Relaxed point defects in K2CuSb (Cmcm)

Each is one defect in a periodic cell, named by the atoms that it adds and removes. Nearby atoms may have rearranged, and its site needn't be the most stable one. Unless it was free, the lattice is the bulk crystal's, which may come from another functional.

One Sb vacancy (Cu12K24Sb11, charge +1), loosely relaxed in r2SCAN:
47
Lattice="10.5481 0 0 0 0 12.4795 5.274 -11.8476 0" pbc="T T T"
Cu 10.562 -7.934 0.152
Cu 5.267 -11.815 0.371
K 8.668 -10.748 1.562
K 12.38 -10.735 1.562
K 3.434 -6.544 1.559
K 7.108 -6.537 1.558
Sb 10.535 -5.866 1.557
K 1.759 -2.698 1.561
K 8.779 -2.705 1.561
Sb 5.271 -2.089 1.563
Cu 5.268 -11.794 2.727
Cu 10.56 -7.935 2.96
Cu 5.286 -3.977 3.199
Sb 10.538 -9.846 4.597
Sb 5.268 -6.036 4.603
Sb 10.553 -1.678 4.623
K 7.041 -9.217 4.719
K 14.033 -9.214 4.72
K 8.778 -5.175 4.698
K 12.31 -5.171 4.695
K 3.543 -1.269 4.698
K 7.022 -1.261 4.697
Cu 5.286 -3.986 6.049
Cu 10.557 -7.928 6.197
Cu 15.803 -11.808 6.435
K 8.773 -10.62 7.804
K 12.301 -10.613 7.804
Sb 5.264 -9.736 7.811
K 3.514 -6.583 7.801
K 7.018 -6.581 7.805
Sb 10.539 -6.008 7.807
K 1.746 -2.706 7.792
K 8.814 -2.7 7.795
Sb 5.276 -2.182 7.8
Cu 15.802 -11.813 9.173
Cu 10.557 -7.924 9.425
Cu 5.287 -3.989 9.548
K 7.045 -9.21 10.894
K 14.033 -9.206 10.891
K 8.776 -5.17 10.903
K 12.309 -5.162 10.906
K 3.539 -1.272 10.899
K 7.023 -1.258 10.904
Sb 10.539 -9.857 11.004
Sb 5.267 -6.036 11
Sb 10.562 -1.706 10.963
Cu 5.284 -3.973 12.401

One Sb vacancy (Cu12K24Sb11, charge -1), relaxed in r2SCAN:
47
Lattice="10.5481 0 0 0 0 12.4795 5.274 -11.8476 0" pbc="T T T"
Cu 10.551 -7.931 0.12
Cu 0.511 -0.263 0.405
K 2.109 -2.938 1.532
K 8.788 -10.761 1.556
K 12.522 -10.658 1.584
K 3.459 -6.697 1.556
K 7.035 -6.455 1.567
Sb 10.529 -5.882 1.559
K 9.067 -2.575 1.563
Sb 5.54 -2.087 1.558
Cu 0.533 -0.319 2.724
Cu 10.481 -7.947 2.976
Cu 5.345 -3.889 3.275
K 6.769 -9.402 4.486
Sb 5.188 -5.972 4.634
K 3.51 -1.245 4.619
Sb 10.402 -9.814 4.652
K 8.699 -5.155 4.675
K 12.218 -5.138 4.708
K 7.069 -1.193 4.723
K 13.842 -9.04 4.794
Sb 10.562 -1.774 4.781
Cu 5.253 -3.894 6.036
Cu 10.458 -7.913 6.261
Cu 15.681 -11.826 6.518
K 8.626 -10.623 7.773
K 12.241 -10.634 7.814
Sb 5.168 -9.664 7.784
K 7.017 -6.646 7.79
K 3.497 -6.499 7.822
Sb 10.502 -5.956 7.818
K 8.759 -2.751 7.818
K 1.742 -2.675 7.807
Sb 5.245 -2.1 7.801
Cu 15.718 -11.807 9.079
Cu 10.461 -7.943 9.334
Cu 5.25 -3.889 9.568
Sb 10.562 -1.729 10.832
K 13.974 -9.162 10.868
K 12.246 -5.155 10.9
K 8.715 -5.128 10.941
K 7.062 -1.205 10.89
Sb 10.477 -9.83 10.956
K 6.895 -9.328 11.036
Sb 5.214 -5.979 10.965
K 3.501 -1.215 10.977
Cu 5.335 -3.891 12.313

One K vacancy (Cu12K23Sb12, charge -1), loosely relaxed in r2SCAN:
47
Lattice="10.5481 0 0 0 0 12.4795 5.274 -11.8476 0" pbc="T T T"
Sb 5.239 -10.081 1.547
K 12.282 -10.599 1.556
K 8.794 -10.469 1.555
K 4.305 -6.541 1.556
Sb 10.95 -6.086 1.564
K 8.773 -2.762 1.558
K 1.765 -2.719 1.556
Sb 5.266 -2.026 1.557
Cu 10.722 -7.927 3.205
Cu 5.289 -3.835 3.313
Cu 10.47 -0.047 3.279
K 8.758 -5.359 4.399
K 6.999 -9.021 4.556
K 13.969 -9.044 4.618
Sb 10.484 -9.895 4.687
K 12.362 -5.177 4.68
Sb 10.488 -2.079 4.733
K 3.422 -1.198 4.666
K 7.033 -1.232 4.701
Sb 5.291 -5.805 4.854
Cu 10.551 -7.87 6.145
Cu 10.462 -0.001 6.136
Cu 5.234 -3.898 6.442
K 12.292 -10.565 7.795
K 8.715 -10.526 7.797
Sb 5.234 -9.959 7.796
K 3.464 -6.721 7.797
K 7.076 -6.711 7.797
Sb 10.551 -5.992 7.782
K 8.637 -2.876 7.795
K 1.733 -2.732 7.796
Sb 5.181 -1.817 7.794
Cu 5.226 -3.892 9.162
Cu 10.548 -7.888 9.405
Cu 10.461 -0.004 9.463
Sb 5.285 -5.8 10.747
Sb 10.487 -9.891 10.9
K 12.356 -5.185 10.913
Sb 10.482 -2.078 10.871
K 3.425 -1.203 10.929
K 7.034 -1.239 10.893
K 6.996 -9.018 11.038
K 13.975 -9.048 10.974
K 8.761 -5.364 11.201
Cu 5.294 -3.833 12.293
Cu 10.473 -0.047 12.305
Cu 10.72 -7.932 12.397

One interstitial Sb atom (Cu12K24Sb13, charge +1), loosely relaxed in r2SCAN:
49
Lattice="10.5481 0 0 0 0 12.4795 5.274 -11.8476 0" pbc="T T T"
Sb 14.977 -11.829 0.06
Cu 5.339 -3.893 0.099
Cu 10.449 -7.882 0.2
K 7.173 -6.628 1.635
Sb 10.657 -5.845 1.607
K 1.619 -2.512 1.552
K 8.762 -10.609 1.7
K 12.204 -10.588 1.664
K 3.647 -6.392 1.699
Sb 5.167 -2.023 1.73
Sb 5.333 -9.785 1.839
K 8.577 -2.871 1.809
Cu 10.538 -7.863 3.083
Cu 5.345 -3.873 3.418
Cu 5.289 -11.654 3.518
K 12.39 -5.206 4.69
Sb 10.491 -9.73 4.766
K 13.935 -9.002 4.824
Sb 5.384 -5.943 4.818
K 8.88 -5.271 4.818
Sb 10.612 -1.976 4.758
K 3.534 -1.141 4.777
K 7.112 -1.064 4.782
K 7.061 -9.07 4.916
Cu 5.28 -11.8 6.176
Cu 5.42 -3.898 6.242
Cu 10.556 -7.922 6.463
K 2.172 -3.085 7.641
K 8.809 -2.811 7.758
Sb 5.411 -1.951 7.815
K 8.737 -10.652 7.921
Sb 5.154 -9.916 7.914
K 3.624 -6.682 7.899
Sb 10.681 -5.941 7.947
K 12.228 -10.552 8.002
K 7.174 -6.687 7.953
Cu 0.503 -0.513 8.493
Cu 5.368 -3.922 9.348
Cu 10.483 -7.918 9.435
Cu 15.166 -11.205 10.145
Sb 10.857 -1.928 10.601
K 3.706 -1.267 10.949
Sb 5.37 -5.806 10.987
K 8.878 -5.2 10.99
K 12.431 -5.082 11.039
K 7.041 -1.32 10.972
Sb 10.309 -9.783 11.061
K 6.849 -9.111 11.084
K 13.639 -8.647 11.214

One interstitial Sb atom (Cu12K24Sb13, charge +3), relaxed in r2SCAN:
49
Lattice="10.5481 0 0 0 0 12.4795 5.274 -11.8476 0" pbc="T T T"
K 7.769 -7.726 1.544
Sb 10.728 -5.996 1.543
K 8.631 -11.008 1.55
K 12.209 -10.52 1.558
Sb 5.204 -10.15 1.561
K 3.488 -7.014 1.557
Sb 6.392 -4.758 1.574
K 1.751 -2.749 1.558
K 8.994 -2.331 1.551
Sb 5.286 -2.003 1.57
Cu 10.631 -7.849 3.235
Cu 15.783 -11.813 3.414
Cu 4.906 -3.69 3.424
Sb 5.33 -5.947 4.395
K 8.843 -5.178 4.542
Sb 10.416 -9.924 4.594
K 6.926 -9.191 4.732
K 13.91 -9.189 4.69
K 12.322 -5.171 4.698
K 7.063 -1.185 4.743
Sb 10.528 -2.022 4.783
K 3.329 -1.068 4.951
Cu 5.178 -3.939 5.918
Cu 10.53 -7.868 6.019
Cu 15.798 -11.802 6.197
K 12.21 -10.575 7.799
K 8.742 -10.296 7.795
Sb 5.183 -9.866 7.797
K 3.505 -6.64 7.798
K 7.057 -6.492 7.791
Sb 10.576 -6.108 7.801
K 1.707 -2.823 7.8
K 8.811 -2.793 7.806
Sb 5.266 -2.332 7.806
Cu 5.257 -11.803 9.394
Cu 10.532 -7.869 9.584
Cu 5.176 -3.926 9.706
K 3.332 -1.068 10.651
Sb 10.532 -2.019 10.813
K 6.948 -9.185 10.854
K 13.928 -9.194 10.904
K 12.335 -5.165 10.897
K 7.069 -1.186 10.858
Sb 10.44 -9.939 10.994
K 8.857 -5.173 11.044
Sb 5.35 -5.943 11.216
Cu 15.802 -11.811 12.184
Cu 4.938 -3.681 12.187
Cu 10.632 -7.851 12.323

One interstitial Sb atom (Cu12K24Sb13, charge -1), loosely relaxed in r2SCAN:
49
Lattice="10.5481 0 0 0 0 12.4795 5.274 -11.8476 0" pbc="T T T"
Sb 13.795 -11.611 1.557
K 8.876 -10.967 1.565
Sb 5.633 -9.888 1.563
K 11.707 -9.326 1.575
K 7.154 -6.754 1.571
K 3.732 -6.369 1.568
Sb 10.584 -6.039 1.567
K 8.729 -3.08 1.59
K 1.647 -2.663 1.564
Sb 5.208 -2.324 1.58
Cu 10.527 -0.126 3.131
Cu 5.356 -3.991 3.407
Cu 10.238 -7.639 3.542
K 14.035 -9.344 4.514
K 7.221 -1.074 4.516
K 12.352 -5.215 4.679
K 3.633 -1.306 4.702
Sb 10.403 -9.807 4.81
K 6.996 -9.203 4.756
Sb 5.282 -6.046 4.779
K 8.678 -5.016 4.835
Sb 10.756 -2.036 4.777
Cu 10.39 -7.778 6.242
Cu 5.391 -3.983 6.213
Cu 0.069 -0.045 6.244
K 8.602 -10.812 7.811
K 12.201 -10.554 7.808
Sb 5.142 -9.952 7.802
K 3.463 -6.787 7.803
K 7.126 -6.799 7.812
Sb 10.55 -5.846 7.809
K 1.964 -2.825 7.804
K 8.917 -2.536 7.81
Sb 5.449 -2.039 7.799
Cu 10.394 -7.778 9.368
Cu 5.389 -3.98 9.382
Cu 0.1 -0.031 9.356
Sb 10.406 -9.797 10.803
Sb 5.279 -6.036 10.819
K 8.675 -5.009 10.784
Sb 10.8 -2.014 10.83
K 7.001 -9.211 10.859
K 12.345 -5.211 10.933
K 3.666 -1.312 10.905
K 14.052 -9.339 11.103
K 7.248 -1.082 11.091
Cu 10.245 -7.636 12.081
Cu 5.343 -4.009 12.241
Cu 10.536 -0.12 12.478

One interstitial Sb atom (Cu12K24Sb13, charge +2, atomic moments summing to 0.5 μB), loosely relaxed in r2SCAN:
49
Lattice="10.5481 0 0 0 0 12.4795 5.274 -11.8476 0" pbc="T T T"
K 7.813 -7.686 1.548
K 3.582 -6.949 1.549
K 8.628 -11.002 1.556
K 12.231 -10.518 1.559
Sb 5.201 -10.112 1.558
Sb 10.817 -6.009 1.554
Sb 6.292 -4.745 1.576
K 1.734 -2.774 1.562
K 8.951 -2.443 1.556
Sb 5.28 -2.044 1.561
Cu 10.668 -7.856 3.239
Cu 10.524 -0.015 3.327
Cu 4.953 -3.691 3.512
K 8.827 -5.187 4.522
Sb 10.403 -9.922 4.587
Sb 5.326 -5.916 4.61
K 6.91 -9.197 4.736
K 13.911 -9.174 4.681
K 12.322 -5.174 4.712
K 7.059 -1.169 4.732
Sb 10.502 -2.03 4.761
K 3.294 -1.072 4.922
Cu 10.539 -7.872 6.025
Cu 5.241 -3.854 6.043
Cu 15.748 -11.826 6.205
K 12.22 -10.554 7.801
K 8.76 -10.394 7.798
Sb 5.191 -9.881 7.799
K 3.532 -6.662 7.804
K 7.106 -6.581 7.788
Sb 10.583 -6.106 7.803
K 1.692 -2.814 7.801
K 8.742 -2.818 7.8
Sb 5.222 -2.093 7.797
Cu 15.759 -11.83 9.385
Cu 5.232 -3.854 9.55
Cu 10.542 -7.872 9.584
K 3.295 -1.081 10.679
Sb 10.506 -2.03 10.832
K 6.924 -9.192 10.856
K 13.926 -9.179 10.917
K 12.328 -5.172 10.889
K 7.056 -1.173 10.862
Sb 10.417 -9.933 11.012
Sb 5.325 -5.916 10.977
K 8.832 -5.188 11.072
Cu 4.96 -3.703 12.092
Cu 10.682 -7.856 12.346
Cu 10.536 -0.014 12.264

One interstitial K atom (Cu12K25Sb12, charge +1), relaxed in r2SCAN:
49
Lattice="10.5481 0 0 0 0 12.4795 5.274 -11.8476 0" pbc="T T T"
K 12.81 -8.476 1.54
K 12.901 -11.65 1.58
K 9.091 -10.544 1.559
Sb 5.52 -10.069 1.564
K 6.872 -6.764 1.559
Sb 10.388 -6.004 1.561
K 3.494 -5.427 1.559
K 8.538 -3.11 1.561
K 1.446 -2.301 1.56
Sb 5.089 -2.166 1.558
Cu 5.283 -11.798 3.376
Cu 10.387 -7.765 3.376
Cu 5.326 -3.829 3.441
Sb 10.77 -9.903 4.605
K 7.233 -9.109 4.667
Sb 5.208 -5.975 4.707
K 8.665 -5.182 4.742
K 12.238 -5.159 4.737
Sb 10.354 -2.042 4.698
K 3.355 -1.18 4.679
K 14.252 -9.169 4.77
K 6.93 -1.258 4.818
Cu 10.604 -7.865 6.055
Cu 5.164 -3.919 6.136
Cu 10.541 -0.004 6.134
K 12.45 -10.63 7.799
K 8.977 -10.519 7.8
Sb 5.456 -9.995 7.799
K 3.423 -6.693 7.799
K 6.944 -6.685 7.802
Sb 10.454 -6.07 7.795
K 8.683 -2.789 7.8
K 1.654 -2.675 7.8
Sb 5.159 -2.049 7.8
Cu 10.609 -7.863 9.539
Cu 5.166 -3.919 9.463
Cu 10.541 -0.003 9.466
K 14.255 -9.171 10.814
K 6.932 -1.25 10.785
K 7.23 -9.108 10.928
Sb 5.203 -5.977 10.889
K 8.658 -5.175 10.854
K 12.233 -5.153 10.858
Sb 10.357 -2.037 10.903
K 3.356 -1.18 10.919
Sb 10.771 -9.897 10.993
Cu 5.28 -11.796 12.231
Cu 10.383 -7.753 12.215
Cu 5.325 -3.832 12.157

One interstitial Cu atom (Cu13K24Sb12, charge +1), loosely relaxed in r2SCAN:
49
Lattice="10.5481 0 0 0 0 12.4795 5.274 -11.8476 0" pbc="T T T"
Cu 10.539 -7.895 0.004
K 8.793 -10.663 1.54
K 12.34 -10.686 1.54
Sb 5.292 -10.049 1.55
K 1.801 -2.738 1.536
K 8.735 -2.746 1.54
Sb 5.265 -1.839 1.545
K 7.42 -7.253 1.555
K 13.655 -7.287 1.556
Sb 10.541 -5.934 1.558
Cu 5.238 -5.138 1.555
Cu 10.543 -7.873 3.126
Cu 10.557 -0.096 3.136
Cu 5.28 -3.589 3.319
Sb 5.262 -5.954 4.191
Sb 10.553 -9.83 4.645
K 8.764 -5.171 4.613
K 12.321 -5.166 4.606
K 7.034 -9.194 4.682
K 14.083 -9.21 4.683
K 3.44 -1.15 4.728
K 7.096 -1.157 4.736
Sb 10.541 -1.969 4.761
Cu 5.285 -3.992 5.815
Cu 10.542 -7.873 6.181
Cu 10.55 -0.015 6.334
K 8.789 -10.571 7.79
K 12.317 -10.568 7.785
Sb 5.278 -9.798 7.782
K 3.528 -6.538 7.763
K 7.014 -6.534 7.781
Sb 10.543 -5.977 7.778
K 1.745 -2.773 7.784
K 8.811 -2.779 7.787
Sb 5.273 -2.44 7.771
Cu 10.551 -0.028 9.194
Cu 10.543 -7.888 9.366
Cu 5.292 -4.002 9.748
Sb 10.552 -1.954 10.804
K 3.451 -1.156 10.84
K 7.104 -1.157 10.825
Sb 10.556 -9.834 10.912
K 7.033 -9.198 10.888
K 14.078 -9.203 10.884
K 8.766 -5.175 10.959
K 12.333 -5.169 10.962
Sb 5.276 -5.957 11.394
Cu 5.299 -3.589 12.257
Cu 10.56 -0.083 12.421

Sb in place of one K atom (Cu12K23Sb13, charge +2), loosely relaxed in r2SCAN:
48
Lattice="10.5481 0 0 0 0 12.4795 5.274 -11.8476 0" pbc="T T T"
Cu 5.293 -4.02 0.074
K 12.398 -10.715 1.549
Sb 5.296 -9.809 1.537
Sb 6.584 -6.576 1.543
Sb 9.745 -6.297 1.542
K 8.816 -2.764 1.536
K 1.871 -2.529 1.538
Sb 5.359 -1.985 1.525
K 8.868 -10.42 1.553
K 13.473 -6.937 1.577
Cu 5.395 -4.232 2.655
Cu 5.492 -11.657 3.23
Cu 10.342 -7.887 3.396
Sb 5.083 -5.983 4.455
K 7.236 -8.979 4.634
Sb 10.604 -1.893 4.584
Sb 10.727 -9.944 4.712
K 14.171 -9.235 4.721
K 12.174 -5.165 4.698
K 8.563 -5.097 4.698
K 3.596 -1.28 4.686
K 7.075 -1.296 4.693
Cu 5.333 -4.07 6.031
Cu 5.445 -11.779 6.134
Cu 10.531 -7.867 6.106
K 12.421 -10.657 7.787
K 8.86 -10.56 7.777
Sb 5.398 -9.906 7.792
K 3.444 -6.685 7.792
K 6.948 -6.551 7.816
Sb 10.466 -5.985 7.782
K 1.817 -2.669 7.799
K 8.952 -2.637 7.79
Sb 5.377 -2.424 7.891
Cu 5.448 -11.781 9.451
Cu 10.549 -7.862 9.451
Cu 5.318 -4.015 9.834
Sb 10.737 -9.924 10.862
K 14.168 -9.253 10.855
K 7.26 -9.018 10.931
K 12.217 -5.179 10.889
K 8.577 -5.09 10.884
K 3.567 -1.192 10.889
K 7.129 -1.216 10.885
Sb 10.609 -1.905 10.984
Sb 5.14 -6.11 11.184
Cu 10.358 -7.878 12.179
Cu 5.488 -11.662 12.328

Sb in place of one K atom (Cu12K23Sb13, charge +4), loosely relaxed in r2SCAN:
48
Lattice="10.5481 0 0 0 0 12.4795 5.274 -11.8476 0" pbc="T T T"
Cu 5.22 -3.839 0.042
Sb 5.302 -9.858 1.534
K 13.282 -7.006 1.526
K 8.725 -2.813 1.549
K 12.372 -10.707 1.561
K 8.854 -10.438 1.558
Sb 6.568 -7.056 1.557
Sb 9.517 -6.423 1.569
K 1.808 -2.386 1.551
Sb 5.275 -1.886 1.555
Cu 5.183 -3.859 3.04
Cu 5.564 -11.62 3.316
Cu 10.267 -7.931 3.409
Sb 5.187 -6.139 4.069
Sb 10.541 -1.875 4.593
Sb 10.749 -9.934 4.73
K 14.167 -9.264 4.735
K 7.282 -9.045 4.729
K 8.639 -5.102 4.72
K 12.284 -5.086 4.739
K 3.529 -1.193 4.743
K 7.062 -1.247 4.695
Cu 5.451 -4.173 5.63
Cu 5.436 -11.742 6.126
Cu 10.603 -7.827 6.087
K 8.906 -10.46 7.798
K 12.485 -10.5 7.795
Sb 5.436 -9.871 7.791
K 3.549 -6.608 7.755
K 7.049 -6.548 7.817
Sb 10.547 -5.983 7.79
Sb 5.256 -2.926 7.786
K 8.865 -2.654 7.79
K 1.69 -2.583 7.782
Cu 5.417 -11.74 9.461
Cu 10.621 -7.811 9.509
Cu 5.47 -4.145 9.958
K 14.172 -9.226 10.832
K 12.358 -5.063 10.79
K 3.553 -1.183 10.842
Sb 10.757 -9.92 10.865
K 7.298 -9.039 10.86
K 8.678 -5.096 10.877
K 7.097 -1.227 10.891
Sb 10.569 -1.885 10.98
Sb 5.243 -6.127 11.503
Cu 5.565 -11.605 12.212
Cu 10.267 -7.923 12.193

Sb in place of one K atom (Cu12K23Sb13, charge -2), loosely relaxed in r2SCAN:
48
Lattice="10.5481 0 0 0 0 12.4795 5.274 -11.8476 0" pbc="T T T"
Sb 8.891 -6.718 1.548
K 8.68 -10.474 1.555
K 12.14 -10.494 1.556
Sb 5.134 -10.161 1.559
Sb 11.965 -6.74 1.551
K 5.184 -6.495 1.557
K 1.755 -2.959 1.565
K 8.631 -2.967 1.566
Sb 5.18 -2.052 1.593
Cu 10.413 -7.933 3.223
Cu 10.432 -0.068 3.311
Cu 5.193 -3.783 3.45
K 7.016 -8.906 4.426
K 13.792 -8.867 4.367
K 3.328 -1.144 4.646
K 7.017 -1.124 4.643
K 8.605 -5.257 4.681
K 12.248 -5.246 4.674
Sb 10.448 -2.139 4.69
Sb 10.416 -9.91 4.787
Sb 5.163 -5.807 4.94
Cu 10.46 -0.001 6.047
Cu 10.451 -7.89 6.238
Cu 5.182 -3.804 6.361
K 8.615 -10.556 7.806
K 12.252 -10.538 7.799
Sb 5.151 -10.03 7.803
K 3.355 -6.816 7.81
K 6.982 -6.801 7.8
Sb 10.438 -5.967 7.818
K 1.722 -2.749 7.79
K 8.617 -2.744 7.794
Sb 5.177 -1.744 7.751
Cu 5.165 -3.835 9.07
Cu 10.45 -7.895 9.413
Cu 10.454 0 9.551
Sb 5.155 -5.732 10.65
Sb 10.414 -9.944 10.823
K 8.619 -5.228 10.913
K 12.255 -5.237 10.922
Sb 10.451 -2.135 10.907
K 3.362 -1.196 10.932
K 7.011 -1.181 10.933
K 7.033 -8.894 11.172
K 13.808 -8.866 11.21
Cu 5.202 -3.784 12.224
Cu 10.446 -0.066 12.288
Cu 10.415 -7.938 12.367

Sb in place of one K atom (Cu12K23Sb13, charge -4), loosely relaxed in r2SCAN:
48
Lattice="10.5481 0 0 0 0 12.4795 5.274 -11.8476 0" pbc="T T T"
Cu 10.341 -7.917 0.227
Cu 10.341 -0.443 0.2
Sb 12.227 -6.637 1.512
K 8.579 -10.547 1.556
K 12.068 -10.467 1.554
Sb 5.029 -10.241 1.559
Sb 8.249 -7.057 1.556
K 5.054 -6.32 1.559
K 8.544 -3.264 1.564
K 1.744 -3.029 1.567
Sb 5.163 -2.01 1.611
Cu 10.352 -7.898 2.858
Cu 10.348 -0.445 2.915
Cu 5.179 -3.717 3.511
K 13.72 -8.652 4.188
K 6.95 -8.87 4.332
K 8.789 -5.455 4.571
K 7.077 -1.022 4.609
Sb 10.413 -9.738 4.747
K 12.34 -5.234 4.681
K 3.316 -1.046 4.662
Sb 10.453 -2.136 4.763
Sb 5.262 -5.713 5.047
Cu 10.517 -7.942 6.438
Cu 5.183 -3.694 6.418
Cu 10.448 -0.206 6.426
Sb 5.199 -1.601 7.746
K 8.651 -10.482 7.8
K 12.334 -10.503 7.802
Sb 5.216 -9.938 7.794
K 3.435 -6.811 7.818
K 7.119 -6.804 7.82
Sb 10.548 -5.868 7.806
K 8.542 -2.896 7.79
K 1.822 -2.8 7.772
Cu 5.158 -3.718 9.04
Cu 10.529 -7.955 9.164
Cu 10.456 -0.199 9.175
Sb 5.278 -5.606 10.587
Sb 10.405 -9.783 10.844
Sb 10.47 -2.129 10.83
K 12.36 -5.19 10.939
K 3.357 -1.105 10.895
K 7.063 -1.08 10.963
K 8.817 -5.457 11.052
K 6.939 -8.875 11.27
K 13.706 -8.632 11.392
Cu 5.174 -3.687 12.194

Sb in place of one K atom (Cu12K23Sb13, charge +3, atomic moments summing to 0.5 μB), loosely relaxed in r2SCAN:
48
Lattice="10.5481 0 0 0 0 12.4795 5.274 -11.8476 0" pbc="T T T"
Cu 5.232 -3.868 0.083
Sb 5.297 -9.868 1.541
K 13.361 -6.97 1.532
K 8.715 -2.822 1.544
K 1.783 -2.424 1.548
K 12.371 -10.698 1.554
K 8.869 -10.405 1.553
Sb 6.605 -7.02 1.551
Sb 9.724 -6.358 1.56
Sb 5.26 -1.872 1.559
Cu 5.212 -3.864 3.04
Cu 5.487 -11.647 3.32
Cu 10.37 -7.915 3.414
Sb 5.182 -6.116 4.132
Sb 10.538 -1.902 4.612
Sb 10.734 -9.946 4.744
K 14.155 -9.239 4.725
K 7.264 -9.044 4.697
K 8.63 -5.133 4.682
K 12.255 -5.116 4.696
K 7.062 -1.256 4.7
K 3.516 -1.197 4.723
Cu 5.406 -4.139 5.674
Cu 5.417 -11.743 6.114
Cu 10.614 -7.847 6.119
K 8.904 -10.489 7.795
K 12.488 -10.531 7.792
Sb 5.436 -9.873 7.786
K 3.549 -6.57 7.754
K 7.018 -6.535 7.806
Sb 10.538 -5.971 7.787
Sb 5.272 -2.819 7.796
K 8.878 -2.663 7.788
K 1.709 -2.609 7.778
Cu 5.428 -11.736 9.466
Cu 10.614 -7.84 9.467
Cu 5.452 -4.102 9.937
Sb 10.743 -9.939 10.845
K 14.16 -9.217 10.841
K 12.304 -5.098 10.848
K 7.279 -9.043 10.882
K 8.657 -5.123 10.906
K 3.538 -1.191 10.851
K 7.081 -1.243 10.878
Sb 10.557 -1.904 10.956
Sb 5.221 -6.109 11.436
Cu 5.479 -11.649 12.248
Cu 10.347 -7.91 12.176

Sb in place of one K atom (Cu12K23Sb13, charge +1, atomic moments summing to 0.5 μB), loosely relaxed in r2SCAN:
48
Lattice="10.5481 0 0 0 0 12.4795 5.274 -11.8476 0" pbc="T T T"
Cu 5.51 -4.037 0.177
Sb 6.876 -6.053 1.434
K 8.719 -10.46 1.547
Sb 5.151 -10.122 1.541
Sb 10.031 -6.134 1.511
K 8.769 -2.662 1.536
Sb 5.256 -1.935 1.531
K 12.222 -10.598 1.554
K 3.416 -6.937 1.586
K 1.738 -2.593 1.553
Cu 5.464 -4.149 2.75
Cu 10.359 -7.878 3.302
Cu 0.045 -0.022 3.306
K 7.099 -8.948 4.443
Sb 5.151 -5.876 4.588
K 12.205 -5.238 4.635
Sb 10.593 -9.903 4.704
K 14.103 -9.229 4.714
K 8.644 -5.131 4.699
Sb 10.578 -2.057 4.716
K 3.534 -1.297 4.694
K 7.073 -1.266 4.678
Cu 5.372 -11.818 6.128
Cu 10.544 -7.869 6.144
Cu 5.285 -3.983 6.169
K 12.339 -10.658 7.78
K 8.769 -10.606 7.774
Sb 5.318 -9.936 7.792
K 3.511 -6.673 7.774
K 7.036 -6.68 7.781
Sb 10.545 -5.994 7.794
K 1.814 -2.768 7.783
K 8.859 -2.693 7.79
Sb 5.338 -2.179 7.877
Cu 5.377 -11.822 9.457
Cu 10.542 -7.864 9.457
Cu 5.372 -3.942 9.656
K 8.733 -5.112 10.815
Sb 10.642 -9.915 10.863
K 14.136 -9.238 10.877
K 12.317 -5.225 10.943
Sb 10.622 -2.051 10.873
K 3.524 -1.217 10.909
K 7.153 -1.18 10.93
K 7.159 -9.035 11.086
Sb 5.284 -5.995 11.066
Cu 10.415 -7.867 12.225
Cu 0.079 -0.03 12.292

Sb in place of one K atom (Cu12K23Sb13, charge -1, atomic moments summing to 0.5 μB), loosely relaxed in r2SCAN:
48
Lattice="10.5481 0 0 0 0 12.4795 5.274 -11.8476 0" pbc="T T T"
Sb 8.939 -6.675 1.538
Sb 11.94 -6.713 1.549
K 8.655 -10.528 1.572
K 12.165 -10.54 1.568
Sb 5.138 -10.129 1.56
K 5.183 -6.53 1.555
K 1.752 -2.933 1.562
K 8.647 -2.904 1.561
Sb 5.195 -2.034 1.591
Cu 10.402 -7.962 3.227
Cu 10.448 -0.047 3.316
Cu 5.202 -3.804 3.397
K 13.846 -8.929 4.436
K 6.976 -8.953 4.452
K 7.014 -1.151 4.648
K 8.589 -5.205 4.693
K 12.254 -5.22 4.694
Sb 10.45 -2.123 4.701
K 3.344 -1.186 4.654
Sb 10.423 -9.908 4.788
Sb 5.154 -5.808 4.909
Cu 15.72 -11.834 6.047
Cu 10.442 -7.875 6.23
Cu 5.182 -3.826 6.386
K 8.604 -10.571 7.797
K 12.248 -10.559 7.795
Sb 5.158 -10.023 7.802
K 3.36 -6.791 7.807
K 6.963 -6.784 7.802
Sb 10.437 -5.946 7.813
K 1.707 -2.731 7.792
K 8.641 -2.713 7.791
Sb 5.177 -1.746 7.759
Cu 5.149 -3.849 9.082
Cu 10.441 -7.87 9.401
Cu 15.72 -11.835 9.553
Sb 5.153 -5.743 10.685
Sb 10.427 -9.931 10.814
K 8.588 -5.184 10.908
K 12.256 -5.203 10.904
Sb 10.455 -2.119 10.898
K 3.359 -1.225 10.932
K 7.002 -1.199 10.931
K 6.971 -8.943 11.14
K 13.861 -8.929 11.16
Cu 10.43 -7.952 12.311
Cu 5.203 -3.808 12.285
Cu 10.448 -0.046 12.286

Sb in place of one K atom (Cu12K23Sb13, charge -3, atomic moments summing to 0.5 μB), relaxed in r2SCAN:
48
Lattice="10.5481 0 0 0 0 12.4795 5.274 -11.8476 0" pbc="T T T"
Cu 10.363 -7.927 0.117
Cu 10.397 -0.301 0.117
Sb 12.112 -6.66 1.533
K 8.58 -10.541 1.553
K 12.063 -10.478 1.554
Sb 5.033 -10.142 1.554
Sb 8.453 -6.945 1.551
K 5.068 -6.432 1.565
K 8.561 -3.195 1.579
K 1.753 -2.991 1.566
Sb 5.173 -2.025 1.63
Cu 10.401 -0.331 2.945
Cu 10.372 -7.927 2.952
Cu 5.195 -3.749 3.501
K 6.958 -8.885 4.349
K 13.722 -8.71 4.27
K 8.752 -5.391 4.619
K 7.067 -1.045 4.628
K 12.332 -5.225 4.679
Sb 10.46 -2.103 4.725
K 3.347 -1.084 4.665
Sb 10.397 -9.786 4.759
Sb 5.24 -5.771 4.993
Cu 10.427 -0.147 6.341
Cu 10.477 -7.942 6.428
Cu 5.177 -3.738 6.37
Sb 5.198 -1.646 7.722
K 8.631 -10.535 7.802
K 12.296 -10.53 7.807
Sb 5.189 -9.951 7.796
K 3.431 -6.795 7.825
K 7.094 -6.81 7.819
Sb 10.541 -5.871 7.82
K 8.569 -2.855 7.786
K 1.784 -2.771 7.779
Cu 5.184 -3.753 9.046
Cu 10.481 -7.95 9.196
Cu 10.435 -0.142 9.258
Sb 5.257 -5.642 10.624
Sb 10.399 -9.83 10.835
K 12.342 -5.183 10.913
Sb 10.469 -2.106 10.859
K 3.391 -1.158 10.906
K 8.777 -5.372 10.999
K 7.041 -1.124 10.957
K 6.957 -8.877 11.24
K 13.722 -8.697 11.316
Cu 5.199 -3.751 12.275
